Relaxed point defects in InAlN2 (P3m1)

Each is one defect in a periodic cell, named by the atoms that it adds and removes. Nearby atoms may have rearranged, and its site needn't be the most stable one. Unless it was free, the lattice is the bulk crystal's, which may come from another functional.

Al in place of one N atom (Al19In18N35, charge +4), loosely relaxed in r2SCAN+rVV10:
72
Lattice="9.901 0 0 4.9505 8.5745 0 0 0 10.8929" pbc="T T T"
In 4.95 2.836 0.03
In 8.255 8.548 0.025
In 11.551 8.551 0.025
Al 9.902 1.771 1.712
N 3.359 5.757 2.139
N 6.535 5.757 2.138
N 4.947 8.526 2.073
N 3.275 0.003 2.202
N 6.617 0.004 2.202
N 4.947 2.844 2.217
N 8.385 2.893 2.206
N 11.408 2.903 2.204
N 9.898 5.662 2.199
Al 8.102 4.905 2.59
Al 11.696 4.905 2.59
Al 4.949 4.752 2.713
Al 6.569 7.653 2.714
Al 9.9 7.653 2.73
Al 13.227 7.655 2.712
Al 3.279 1.89 2.767
Al 6.622 1.892 2.767
Al 9.898 3.637 3.529
N 8.429 4.573 4.449
N 11.382 4.576 4.464
N 3.224 1.91 4.623
N 6.67 1.911 4.623
N 4.95 4.726 4.561
N 6.577 7.597 4.579
N 9.899 7.603 4.569
N 13.223 7.606 4.581
In 3.268 5.644 5.391
In 6.634 5.64 5.393
In 0.001 0.003 5.486
In 4.948 2.822 5.451
In 9.898 5.771 5.522
In 8.252 8.546 5.451
In 11.544 8.549 5.452
In 1.57 2.683 5.622
In 8.33 2.678 5.621
N 4.948 2.814 7.611
N 3.275 5.664 7.557
N 6.621 5.662 7.558
N 9.898 5.691 7.637
N 8.261 8.546 7.608
N 11.537 8.548 7.608
N 4.951 8.551 7.688
N 1.63 2.811 7.759
N 8.267 2.812 7.76
Al 4.95 4.713 8.114
Al 6.644 7.575 8.116
Al 13.159 7.577 8.116
Al 3.336 1.852 8.182
Al 6.564 1.854 8.184
Al 8.253 4.758 8.167
Al 11.547 4.759 8.165
Al 9.901 7.615 8.185
Al 9.902 1.85 8.332
N 3.337 1.856 10.038
N 6.566 1.86 10.04
N 4.95 4.717 9.982
N 8.266 4.802 10.019
N 11.537 4.803 10.017
N 6.678 7.573 9.962
N 9.904 7.625 10.042
N 13.131 7.581 9.962
N 9.904 1.844 10.406
In 4.956 8.337 10.736
In 1.766 2.922 10.776
In 8.141 2.921 10.778
In 3.325 5.699 10.832
In 6.576 5.694 10.834
In 9.902 5.734 10.885

Al in place of one N atom (Al19In18N35, charge -2), loosely relaxed in r2SCAN+rVV10:
72
Lattice="9.901 0 0 4.9505 8.5745 0 0 0 10.8929" pbc="T T T"
In 8.291 2.831 0.012
In 11.515 2.83 0.015
In 6.573 5.818 0.027
In 13.238 5.819 0.03
In 8.185 8.561 0.023
In 11.63 8.561 0.023
Al 4.951 8.522 1.887
N 4.954 2.844 2.163
N 1.696 2.934 2.192
N 8.206 2.929 2.186
N 3.237 5.593 2.207
N 6.659 5.6 2.2
N 9.9 5.7 2.171
N 8.366 8.559 2.201
N 11.437 8.559 2.202
Al 3.311 1.897 2.704
Al 6.599 1.895 2.703
Al 9.91 2.139 2.73
Al 4.953 4.744 2.708
Al 8.263 4.75 2.718
Al 11.541 4.749 2.722
Al 9.903 7.6 2.72
Al 6.843 7.477 2.761
Al 12.966 7.468 2.752
N 3.321 1.912 4.56
N 6.588 1.909 4.558
N 9.906 1.982 4.598
N 4.954 4.736 4.564
N 8.287 4.766 4.573
N 11.522 4.768 4.577
N 6.703 7.559 4.63
N 9.908 7.579 4.574
N 13.12 7.561 4.623
In 4.96 8.558 5.187
In 3.353 0.018 5.435
In 6.568 0.016 5.43
In 1.685 2.867 5.43
In 8.224 2.865 5.425
In 3.299 5.66 5.434
In 6.61 5.657 5.435
In 4.956 2.85 5.469
In 9.903 5.71 5.5
N 9.9 0.009 7.463
N 3.336 0.028 7.58
N 6.562 0.027 7.575
N 1.693 2.881 7.577
N 4.949 2.864 7.646
N 8.206 2.88 7.573
N 3.304 5.68 7.579
N 6.593 5.68 7.58
N 9.9 5.719 7.674
Al 9.901 1.966 7.99
Al 6.641 7.607 7.994
Al 13.163 7.608 7.992
Al 3.301 1.908 8.178
Al 6.6 1.907 8.173
Al 4.95 4.774 8.181
Al 8.231 4.762 8.203
Al 11.573 4.763 8.205
Al 9.903 7.647 8.203
N 9.902 2.093 9.785
N 6.707 7.582 9.796
N 13.108 7.583 9.792
N 3.293 1.904 10.034
N 6.613 1.902 10.028
N 4.953 4.788 10.035
N 8.212 4.772 10.054
N 11.599 4.771 10.057
N 9.906 7.665 10.056
In 9.908 0.06 10.382
In 4.955 2.87 10.881
In 9.904 5.722 10.859

Al in place of one N atom (Al19In18N35, charge +3, atomic moments summing to 0.6 μB), loosely relaxed in r2SCAN+rVV10:
72
Lattice="9.901 0 0 4.9505 8.5745 0 0 0 10.8929" pbc="T T T"
In 4.95 2.834 0.028
In 8.258 8.55 0.028
In 11.549 8.556 0.032
Al 9.896 1.789 1.739
N 3.359 5.764 2.14
N 6.524 5.766 2.123
N 4.95 8.538 2.073
N 3.278 0.01 2.203
N 6.622 0.013 2.209
N 4.948 2.849 2.216
N 8.369 2.917 2.187
N 11.416 2.918 2.192
N 9.899 5.679 2.191
Al 8.096 4.93 2.59
Al 11.693 4.913 2.6
Al 4.947 4.759 2.717
Al 6.568 7.655 2.718
Al 9.903 7.661 2.74
Al 13.237 7.661 2.727
Al 3.276 1.9 2.771
Al 6.63 1.904 2.773
Al 9.886 3.641 3.564
N 8.404 4.617 4.439
N 11.394 4.587 4.463
N 3.225 1.913 4.623
N 6.689 1.918 4.629
N 4.947 4.724 4.562
N 6.584 7.577 4.574
N 9.913 7.62 4.578
N 13.25 7.601 4.591
In 4.952 2.818 5.443
In 3.263 5.644 5.392
In 6.638 5.642 5.39
In 8.239 8.543 5.446
In 0.034 0.043 5.5
In 9.895 5.769 5.51
In 11.574 8.55 5.452
In 11.412 2.626 5.602
In 8.392 2.674 5.589
N 4.946 2.806 7.608
N 3.273 5.654 7.563
N 6.614 5.653 7.564
N 9.897 5.689 7.632
N 8.259 8.538 7.611
N 11.539 8.539 7.612
N 8.267 2.802 7.744
N 4.943 8.51 7.744
N 1.625 2.805 7.755
Al 4.947 4.708 8.11
Al 6.636 7.565 8.126
Al 13.162 7.565 8.131
Al 3.328 1.848 8.174
Al 6.57 1.85 8.173
Al 8.251 4.747 8.152
Al 11.544 4.746 8.156
Al 9.9 7.611 8.183
Al 9.898 1.826 8.322
N 3.336 1.856 10.031
N 6.563 1.858 10.028
N 4.943 4.713 9.978
N 8.267 4.799 10.003
N 11.534 4.799 10.008
N 6.685 7.568 9.975
N 9.906 7.626 10.042
N 13.12 7.573 9.98
N 9.899 1.845 10.397
In 4.954 8.339 10.734
In 1.76 2.919 10.776
In 8.136 2.921 10.78
In 3.319 5.69 10.838
In 6.576 5.685 10.828
In 9.9 5.73 10.88

Al in place of one N atom (Al19In18N35, charge +1, atomic moments summing to 0.6 μB), loosely relaxed in r2SCAN+rVV10:
72
Lattice="9.901 0 0 4.9505 8.5745 0 0 0 10.8929" pbc="T T T"
In 4.95 2.842 0.004
In 8.259 8.557 0.01
In 11.545 8.558 0.017
N 8.161 2.911 2.048
N 1.734 2.907 2.056
N 3.388 5.794 2.121
N 6.498 5.794 2.102
N 9.901 0.073 2.163
N 4.95 2.866 2.186
N 9.908 5.579 2.227
N 8.262 8.558 2.191
N 11.545 8.562 2.198
Al 9.9 1.958 2.485
Al 8.005 4.827 2.535
Al 11.792 4.811 2.549
Al 3.314 1.906 2.703
Al 6.597 1.911 2.703
Al 4.949 4.778 2.701
Al 9.906 7.609 2.743
Al 6.584 7.672 2.721
Al 13.227 7.68 2.728
Al 9.891 4.027 3.776
N 8.317 4.774 4.446
N 11.474 4.72 4.478
N 3.239 1.939 4.568
N 6.698 1.945 4.574
N 4.945 4.755 4.554
N 6.589 7.598 4.569
N 13.257 7.63 4.586
N 9.921 7.665 4.588
In 3.276 0.014 5.435
In 6.647 0.023 5.445
In 4.957 2.838 5.409
In 6.61 5.694 5.422
In 13.185 5.696 5.418
In 9.942 0.135 5.455
In 11.371 2.629 5.518
In 8.41 2.724 5.527
In 9.893 5.867 5.603
N 4.944 2.822 7.576
N 3.28 5.68 7.587
N 6.602 5.679 7.593
N 8.253 8.54 7.612
N 11.538 8.541 7.615
N 1.662 2.833 7.685
N 8.219 2.829 7.694
N 9.894 5.695 7.686
N 4.94 8.495 7.683
Al 3.319 1.871 8.15
Al 4.944 4.718 8.112
Al 9.897 1.846 8.169
Al 6.568 1.869 8.156
Al 8.23 4.732 8.169
Al 11.563 4.729 8.165
Al 6.594 7.599 8.153
Al 9.897 7.622 8.206
Al 13.199 7.596 8.156
N 3.346 1.858 9.997
N 6.552 1.857 10.001
N 9.901 1.897 10.029
N 4.944 4.72 9.967
N 8.24 4.776 10.017
N 11.562 4.773 10.016
N 6.62 7.627 10.008
N 13.18 7.622 10.014
N 9.904 7.587 10.059
In 1.695 2.839 10.774
In 8.206 2.841 10.771
In 3.332 5.719 10.817
In 6.563 5.72 10.804
In 4.951 8.556 10.835
In 9.903 5.674 10.883

Al in place of one N atom (Al19In18N35, charge -1, atomic moments summing to 0.5 μB), loosely relaxed in r2SCAN+rVV10:
72
Lattice="9.901 0 0 4.9505 8.5745 0 0 0 10.8929" pbc="T T T"
In 8.287 2.838 0
In 6.582 5.794 0.009
Al 4.97 8.554 1.929
N 4.937 2.835 2.161
N 8.185 2.941 2.175
N 11.575 2.922 2.179
N 6.654 5.584 2.183
N 13.151 5.633 2.181
N 9.899 5.703 2.164
N 8.324 8.545 2.183
N 11.476 8.55 2.177
Al 3.296 1.893 2.704
Al 6.593 1.904 2.703
Al 4.954 4.735 2.705
Al 8.259 4.751 2.713
Al 11.543 4.755 2.708
Al 9.901 7.601 2.706
Al 9.86 2.188 2.757
Al 6.842 7.406 2.784
Al 12.941 7.448 2.821
N 3.308 1.905 4.555
N 6.589 1.905 4.556
N 9.901 1.991 4.611
N 4.949 4.739 4.557
N 8.284 4.772 4.566
N 11.538 4.78 4.56
N 6.691 7.557 4.632
N 9.918 7.591 4.557
N 13.133 7.57 4.652
In 4.966 8.572 5.236
In 3.351 0.012 5.432
In 1.685 2.881 5.43
In 8.216 2.875 5.436
In 6.606 5.652 5.444
In 6.568 0.021 5.452
In 4.949 2.848 5.456
In 3.306 5.66 5.457
In 9.908 5.714 5.48
N 9.905 0.009 7.488
N 3.338 0.025 7.576
N 6.574 0.021 7.595
N 1.691 2.882 7.576
N 4.95 2.862 7.634
N 8.21 2.878 7.578
N 3.305 5.69 7.598
N 6.595 5.681 7.582
N 9.901 5.719 7.652
Al 9.904 1.968 8.003
Al 6.646 7.604 8.005
Al 13.176 7.613 8.031
Al 3.304 1.909 8.167
Al 6.601 1.912 8.172
Al 4.954 4.769 8.175
Al 8.236 4.763 8.189
Al 11.566 4.764 8.189
Al 9.903 7.639 8.187
N 9.904 2.082 9.803
N 6.717 7.573 9.81
N 13.141 7.597 9.846
N 3.294 1.904 10.026
N 6.611 1.908 10.027
N 4.956 4.78 10.03
N 8.22 4.768 10.04
N 11.586 4.774 10.041
N 9.912 7.649 10.039
In 0.042 0.061 10.407
In 11.522 2.844 10.887
In 4.953 2.867 10.878
In 9.9 5.717 10.854
In 13.227 5.787 10.889
In 8.21 8.56 10.888
In 11.607 8.566 10.883

In in place of one N atom (Al18In19N35, charge +2), loosely relaxed in r2SCAN+rVV10:
72
Lattice="9.901 0 0 4.9505 8.5745 0 0 0 10.8929" pbc="T T T"
In 3.312 5.722 0.025
In 6.59 5.715 0.021
In 9.902 5.758 0.031
In 8.277 8.558 0.036
In 11.536 8.565 0.035
In 4.957 2.875 0.052
Al 9.889 1.834 1.541
N 1.706 2.902 1.949
N 8.167 2.907 1.931
N 4.947 8.546 1.981
N 3.295 0.017 2.199
N 6.601 0.019 2.2
N 4.942 2.878 2.211
N 9.896 5.729 2.195
N 6.58 5.758 2.193
N 13.212 5.761 2.201
Al 8.195 4.807 2.65
Al 3.276 1.929 2.685
Al 6.617 1.933 2.679
Al 4.948 4.786 2.726
Al 11.6 4.807 2.654
Al 9.9 7.643 2.72
Al 6.566 7.684 2.704
Al 13.236 7.69 2.708
In 9.904 2.854 3.772
N 3.236 1.925 4.568
N 6.662 1.93 4.565
N 8.274 4.637 4.559
N 11.522 4.602 4.57
N 4.947 4.78 4.57
N 9.911 7.605 4.567
N 6.518 7.709 4.574
N 13.301 7.717 4.584
In 4.944 2.864 5.376
In 9.903 5.709 5.428
In 6.595 5.766 5.385
In 13.198 5.758 5.384
In 8.251 8.559 5.407
In 11.563 8.567 5.409
In 9.921 0.241 5.55
In 1.754 2.761 5.79
In 8.114 2.822 5.764
N 4.95 2.853 7.567
N 6.601 5.713 7.567
N 9.901 5.725 7.587
N 13.195 5.713 7.565
N 8.261 8.572 7.583
N 11.541 8.572 7.578
N 4.947 8.559 7.793
N 1.667 2.867 7.887
N 8.24 2.865 7.857
Al 4.949 4.766 8.129
Al 6.639 7.602 8.141
Al 13.165 7.602 8.139
Al 3.384 1.855 8.194
Al 6.523 1.855 8.182
Al 11.554 4.849 8.174
Al 8.251 4.854 8.167
Al 9.903 7.629 8.157
Al 9.905 1.868 8.342
N 3.404 1.843 10.018
N 6.505 1.845 10.002
N 4.948 4.763 10.005
N 8.265 4.887 9.994
N 11.54 4.886 10.004
N 6.709 7.576 9.982
N 9.909 7.632 10.011
N 13.104 7.582 9.981
N 9.901 1.89 10.384
In 8.08 2.968 10.646
In 1.822 2.963 10.651
In 4.957 8.35 10.663

In in place of one N atom (Al18In19N35, charge +4), loosely relaxed in r2SCAN+rVV10:
72
Lattice="9.901 0 0 4.9505 8.5745 0 0 0 10.8929" pbc="T T T"
In 4.952 2.886 0.046
In 9.903 5.79 0.022
In 8.262 8.563 0.023
In 11.545 8.566 0.023
Al 9.905 1.762 1.517
N 4.948 8.522 2.002
N 8.33 2.847 2.106
N 11.468 2.852 2.104
N 3.287 0.015 2.188
N 6.605 0.015 2.188
N 4.947 2.859 2.212
N 6.585 5.738 2.173
N 9.897 5.736 2.187
N 13.209 5.739 2.173
Al 8.21 4.856 2.647
Al 11.588 4.856 2.646
Al 3.279 1.902 2.711
Al 6.62 1.901 2.71
Al 4.949 4.769 2.715
Al 6.582 7.661 2.688
Al 9.899 7.653 2.714
Al 13.216 7.663 2.685
In 9.893 2.899 3.825
N 8.336 4.618 4.532
N 11.474 4.623 4.541
N 3.242 1.919 4.581
N 6.656 1.919 4.579
N 4.952 4.767 4.564
N 9.9 7.612 4.56
N 6.548 7.688 4.556
N 13.25 7.694 4.558
In 9.9 0.146 5.449
In 4.949 2.855 5.4
In 6.603 5.748 5.372
In 13.202 5.75 5.371
In 8.256 8.562 5.423
In 11.541 8.564 5.426
In 9.9 5.747 5.466
In 1.854 2.867 5.776
In 8.033 2.873 5.782
N 6.615 5.708 7.549
N 13.184 5.711 7.547
N 3.312 0.014 7.586
N 6.587 0.015 7.585
N 4.95 2.852 7.588
N 9.899 5.736 7.61
N 9.902 0.039 7.656
N 8.257 2.864 7.843
N 11.544 2.863 7.839
Al 4.95 4.765 8.121
Al 6.648 7.615 8.095
Al 13.156 7.617 8.095
Al 3.372 1.862 8.209
Al 6.532 1.864 8.213
Al 8.257 4.855 8.188
Al 11.545 4.854 8.184
Al 9.901 7.646 8.16
Al 9.904 1.879 8.335
N 6.7 7.583 9.936
N 13.112 7.593 9.936
N 3.367 1.872 10.043
N 6.542 1.877 10.048
N 4.949 4.766 9.992
N 8.27 4.867 10.026
N 11.531 4.866 10.022
N 9.905 7.659 10.009
N 9.907 1.863 10.378
In 1.792 2.967 10.709
In 8.122 2.967 10.709
In 4.957 8.315 10.667
In 3.317 5.731 10.882
In 6.583 5.725 10.885

In in place of one N atom (Al18In19N35, charge -2), loosely relaxed in r2SCAN+rVV10:
72
Lattice="9.901 0 0 4.9505 8.5745 0 0 0 10.8929" pbc="T T T"
In 8.295 2.822 0.024
In 11.512 2.82 0.027
In 6.567 5.823 0.037
In 13.244 5.826 0.041
In 8.177 8.561 0.034
In 11.641 8.56 0.035
In 4.952 8.534 1.794
N 4.955 2.844 2.161
N 1.702 2.945 2.205
N 8.203 2.939 2.2
N 3.235 5.587 2.221
N 6.665 5.594 2.213
N 9.901 5.7 2.171
N 8.378 8.558 2.215
N 11.43 8.558 2.217
Al 3.316 1.898 2.709
Al 6.596 1.897 2.708
Al 9.912 2.187 2.748
Al 4.955 4.741 2.713
Al 8.269 4.754 2.725
Al 11.538 4.754 2.73
Al 9.905 7.594 2.73
Al 12.932 7.446 2.77
Al 6.88 7.456 2.779
N 3.326 1.913 4.563
N 6.586 1.911 4.561
N 9.906 1.987 4.608
N 4.956 4.731 4.567
N 8.293 4.77 4.579
N 11.518 4.771 4.584
N 6.705 7.558 4.639
N 9.91 7.571 4.584
N 13.12 7.56 4.632
In 4.961 8.56 5.194
In 3.359 0.02 5.436
In 6.564 0.018 5.431
In 1.693 2.872 5.43
In 8.219 2.871 5.426
In 3.301 5.653 5.434
In 6.612 5.651 5.435
In 4.957 2.851 5.48
In 9.905 5.706 5.517
N 9.9 0.009 7.473
N 3.344 0.029 7.578
N 6.557 0.028 7.573
N 1.699 2.883 7.573
N 8.2 2.883 7.57
N 3.303 5.671 7.576
N 6.595 5.672 7.576
N 4.95 2.861 7.652
N 9.901 5.717 7.687
Al 9.902 1.997 7.973
Al 6.665 7.592 7.977
Al 13.141 7.593 7.977
Al 3.303 1.908 8.182
Al 6.601 1.907 8.18
Al 4.951 4.772 8.184
Al 8.231 4.76 8.215
Al 11.576 4.759 8.216
Al 9.904 7.648 8.216
N 9.901 2.127 9.764
N 6.731 7.566 9.774
N 13.085 7.568 9.77
N 3.292 1.901 10.038
N 6.616 1.899 10.034
N 4.953 4.788 10.037
N 8.207 4.768 10.067
N 11.607 4.766 10.07
N 9.908 7.672 10.069
In 9.908 0.061 10.204
In 4.956 2.868 10.877
In 9.907 5.721 10.857

In in place of one N atom (Al18In19N35, charge -4), loosely relaxed in r2SCAN+rVV10:
72
Lattice="9.901 0 0 4.9505 8.5745 0 0 0 10.8929" pbc="T T T"
In 3.311 5.707 0.004
In 6.585 5.703 0.013
In 9.9 5.75 0.046
In 8.287 8.547 0.029
In 11.519 8.548 0.031
N 1.739 2.888 1.926
N 8.165 2.892 1.937
N 4.956 8.462 1.927
Al 9.911 1.879 2.074
N 4.952 2.864 2.136
N 3.315 5.698 2.147
N 6.59 5.699 2.153
N 9.901 5.7 2.208
N 8.258 8.555 2.187
N 11.549 8.558 2.192
Al 3.297 1.921 2.656
Al 6.61 1.924 2.666
Al 8.232 4.723 2.693
Al 11.576 4.722 2.678
Al 4.953 4.755 2.687
Al 6.574 7.609 2.677
Al 13.239 7.608 2.67
Al 9.905 7.606 2.773
In 9.876 2.011 4.379
N 3.354 1.928 4.483
N 6.534 1.936 4.498
N 4.948 4.768 4.521
N 8.171 4.811 4.533
N 11.624 4.798 4.513
N 6.584 7.593 4.513
N 13.223 7.581 4.504
N 9.906 7.611 4.619
In 3.247 0.036 5.371
In 6.669 0.038 5.366
In 4.938 2.875 5.41
In 9.904 5.626 5.368
In 3.323 5.733 5.416
In 6.563 5.742 5.422
In 1.854 2.955 5.682
In 8.028 2.973 5.702
In 4.952 8.459 5.656
N 4.947 2.846 7.621
N 6.597 5.714 7.623
N 9.899 5.714 7.587
N 13.198 5.712 7.619
N 8.257 8.56 7.593
N 11.543 8.563 7.589
N 1.707 2.886 7.888
N 8.18 2.894 7.882
N 4.952 8.498 7.865
Al 4.948 4.757 8.132
Al 9.902 7.613 8.116
Al 3.342 1.867 8.178
Al 6.553 1.866 8.177
Al 9.901 1.903 8.185
Al 8.252 4.817 8.18
Al 11.547 4.811 8.176
Al 6.643 7.594 8.175
Al 13.161 7.595 8.17
N 3.379 1.836 10.011
N 6.524 1.835 10.008
N 4.948 4.764 9.98
N 8.266 4.867 10.008
N 11.532 4.865 10.006
N 6.693 7.581 10.008
N 9.901 7.612 9.973
N 13.113 7.586 10.004
N 9.894 1.908 10.093
In 1.734 2.908 10.667
In 8.161 2.912 10.681
In 4.953 8.479 10.669
In 4.953 2.873 10.891

In in place of one N atom (Al18In19N35, charge +3, atomic moments summing to 0.7 μB), loosely relaxed in r2SCAN+rVV10:
72
Lattice="9.901 0 0 4.9505 8.5745 0 0 0 10.8929" pbc="T T T"
In 4.955 2.881 0.047
In 3.313 5.726 0.008
In 6.587 5.719 0.005
In 9.902 5.774 0.026
In 8.271 8.56 0.032
In 11.541 8.567 0.031
Al 9.897 1.793 1.522
N 8.256 2.881 2.019
N 11.528 2.88 2.029
N 4.948 8.536 1.99
N 3.29 0.018 2.194
N 6.605 0.02 2.196
N 4.944 2.87 2.21
N 9.897 5.735 2.192
N 6.58 5.751 2.181
N 13.212 5.753 2.187
Al 8.2 4.84 2.648
Al 3.277 1.916 2.699
Al 6.619 1.918 2.697
Al 4.948 4.779 2.722
Al 11.595 4.839 2.651
Al 6.573 7.675 2.698
Al 9.9 7.651 2.718
Al 13.228 7.679 2.7
In 9.897 2.887 3.785
N 8.304 4.632 4.544
N 3.24 1.922 4.574
N 6.658 1.926 4.573
N 11.498 4.611 4.556
N 4.949 4.773 4.567
N 9.908 7.611 4.565
N 6.533 7.697 4.566
N 13.281 7.707 4.574
In 4.946 2.86 5.39
In 9.902 5.73 5.446
In 6.599 5.756 5.379
In 13.199 5.753 5.378
In 8.253 8.56 5.415
In 11.556 8.566 5.418
In 9.916 0.196 5.508
In 1.796 2.803 5.779
In 8.079 2.845 5.766
N 3.311 0.004 7.585
N 6.589 0.005 7.583
N 4.95 2.851 7.579
N 6.608 5.709 7.558
N 9.9 5.73 7.598
N 13.188 5.71 7.556
N 9.899 0.003 7.737
N 8.251 2.862 7.845
N 1.653 2.863 7.862
Al 4.949 4.765 8.124
Al 6.644 7.605 8.118
Al 13.16 7.607 8.118
Al 3.377 1.857 8.201
Al 6.528 1.859 8.195
Al 8.254 4.853 8.175
Al 11.549 4.85 8.178
Al 9.902 7.637 8.159
Al 9.904 1.869 8.338
N 3.384 1.857 10.031
N 6.524 1.862 10.023
N 4.948 4.765 9.998
N 8.269 4.876 10.008
N 11.535 4.875 10.013
N 6.707 7.578 9.96
N 9.907 7.646 10.011
N 13.105 7.586 9.96
N 9.903 1.874 10.381
In 1.806 2.965 10.68
In 8.1 2.967 10.679
In 4.958 8.329 10.661

In in place of one N atom (Al18In19N35, charge +1, atomic moments summing to 0.7 μB), loosely relaxed in r2SCAN+rVV10:
72
Lattice="9.901 0 0 4.9505 8.5745 0 0 0 10.8929" pbc="T T T"
In 3.305 5.725 0.03
In 6.579 5.722 0.01
In 9.901 5.76 0.028
In 8.276 8.558 0.032
In 11.535 8.565 0.041
In 4.952 2.878 0.06
Al 9.896 1.837 1.569
N 1.73 2.9 1.936
N 8.157 2.909 1.917
N 4.952 8.528 1.966
N 3.306 0.013 2.194
N 6.61 0.021 2.206
N 4.948 2.88 2.216
N 9.903 5.729 2.187
N 6.574 5.754 2.173
N 13.203 5.756 2.205
Al 8.198 4.805 2.641
Al 3.284 1.929 2.688
Al 6.625 1.94 2.691
Al 4.947 4.788 2.728
Al 11.59 4.785 2.66
Al 9.911 7.637 2.724
Al 6.575 7.672 2.692
Al 13.244 7.686 2.711
In 9.881 2.763 3.82
N 8.24 4.69 4.534
N 3.267 1.925 4.567
N 6.681 1.949 4.578
N 11.518 4.586 4.569
N 4.935 4.787 4.571
N 9.938 7.601 4.571
N 6.548 7.687 4.552
N 13.316 7.722 4.587
In 6.63 0.011 5.409
In 4.957 2.871 5.381
In 9.891 5.689 5.418
In 6.589 5.77 5.387
In 13.18 5.755 5.38
In 8.263 8.554 5.393
In 9.968 0.25 5.515
In 1.744 2.727 5.791
In 8.146 2.883 5.783
N 6.586 0.001 7.582
N 4.944 2.856 7.573
N 6.588 5.715 7.576
N 9.895 5.726 7.59
N 13.188 5.715 7.565
N 8.26 8.572 7.579
N 14.839 8.566 7.785
N 1.664 2.868 7.896
N 8.216 2.865 7.904
Al 4.94 4.766 8.129
Al 6.631 7.61 8.13
Al 13.162 7.607 8.134
Al 3.377 1.856 8.191
Al 6.517 1.858 8.19
Al 11.547 4.846 8.171
Al 8.243 4.856 8.175
Al 9.901 7.629 8.153
Al 9.894 1.875 8.343
N 3.404 1.843 10.014
N 6.495 1.844 10.012
N 4.936 4.762 10.002
N 8.259 4.893 10.001
N 11.538 4.886 10
N 6.705 7.585 9.97
N 9.909 7.634 10.007
N 13.099 7.583 9.977
N 9.901 1.892 10.39
In 8.079 2.966 10.641
In 1.822 2.962 10.651
In 4.954 8.354 10.662

In in place of one N atom (Al18In19N35, charge -1, atomic moments summing to 0.6 μB), loosely relaxed in r2SCAN+rVV10:
72
Lattice="9.901 0 0 4.9505 8.5745 0 0 0 10.8929" pbc="T T T"
In 8.289 2.832 0.014
In 11.523 2.841 0.007
In 6.577 5.804 0.023
In 13.235 5.794 0.008
In 8.206 8.559 0.005
In 11.616 8.566 0.001
In 4.972 8.558 1.838
N 4.939 2.834 2.159
N 8.181 2.949 2.188
N 11.581 2.932 2.191
N 6.658 5.574 2.197
N 13.146 5.622 2.192
N 9.899 5.702 2.165
N 8.335 8.543 2.194
N 11.467 8.548 2.187
Al 3.302 1.895 2.707
Al 6.591 1.905 2.707
Al 4.955 4.731 2.711
Al 8.263 4.754 2.721
Al 11.539 4.759 2.717
Al 9.903 7.593 2.714
Al 9.862 2.233 2.773
Al 6.878 7.383 2.802
Al 12.916 7.429 2.834
N 3.312 1.906 4.556
N 6.586 1.904 4.558
N 9.902 1.994 4.618
N 4.949 4.733 4.562
N 8.289 4.774 4.573
N 11.534 4.781 4.568
N 6.694 7.554 4.642
N 9.918 7.585 4.565
N 13.128 7.565 4.661
In 4.966 8.571 5.235
In 3.357 0.015 5.432
In 1.692 2.883 5.43
In 8.21 2.877 5.435
In 6.606 5.643 5.445
In 6.563 0.021 5.454
In 4.949 2.845 5.465
In 3.307 5.652 5.461
In 9.908 5.712 5.494
N 9.906 0.01 7.497
N 3.346 0.027 7.574
N 6.569 0.022 7.594
N 1.697 2.886 7.573
N 4.951 2.861 7.641
N 8.204 2.882 7.574
N 3.304 5.683 7.599
N 6.596 5.674 7.58
N 9.902 5.718 7.666
Al 9.904 1.996 7.985
Al 6.669 7.591 7.986
Al 13.157 7.601 8.016
Al 3.305 1.91 8.171
Al 6.602 1.912 8.176
Al 4.955 4.768 8.182
Al 8.235 4.761 8.203
Al 11.569 4.762 8.202
Al 9.904 7.641 8.199
N 9.905 2.123 9.78
N 6.744 7.558 9.786
N 13.126 7.588 9.828
N 3.293 1.902 10.031
N 6.615 1.906 10.031
N 4.958 4.782 10.035
N 8.212 4.766 10.054
N 11.594 4.775 10.054
N 9.914 7.655 10.052
In 0.051 0.07 10.238
In 4.955 2.866 10.876
In 9.899 5.716 10.856
